Relaxed structures from a DFT study of a free-standing (100) film of 5 cation layers cut from α-PbO2-type (Pbcn) GeO2; indexed on a 4.3 × 5.3 × 4.8 Å cell, bare

They can include metastable forms, forms that only their symmetry keeps from distorting, and reference structures, such as a clean host or a free molecule. Many lattices were held, and may come from another functional. Learned potentials proposed many of the starting structures, and made any amorphous part.

A film (10 Ge and 20 O atoms), relaxed in r2SCAN+rVV10:
30
Lattice="4.773 0 0 0 5.3237 0 0 0 24.6" pbc="T T F"
O 0.323 0.503 6.99
O 2.71 4.821 6.991
Ge 3.674 0.617 8.031
Ge 1.287 4.707 8.031
O 2.064 0.697 9.059
O 4.395 2.038 9.09
O 2.008 3.286 9.091
O 4.45 4.628 9.059
Ge 1.178 1.876 10.148
Ge 3.565 3.448 10.148
O 2.763 2.071 11.157
O 0.376 3.254 11.158
O 0.375 0.613 11.296
O 2.761 4.712 11.296
Ge 3.581 0.828 12.3
Ge 1.194 4.498 12.3
O 2.013 0.613 13.303
O 4.4 4.712 13.303
O 4.398 2.071 13.442
O 2.012 3.255 13.442
Ge 1.21 1.877 14.452
Ge 3.596 3.449 14.452
O 0.324 0.697 15.54
O 2.766 2.039 15.509
O 0.38 3.287 15.51
O 2.711 4.629 15.541
Ge 3.487 0.619 16.568
Ge 1.101 4.709 16.568
O 2.064 0.505 17.609
O 4.451 4.824 17.61
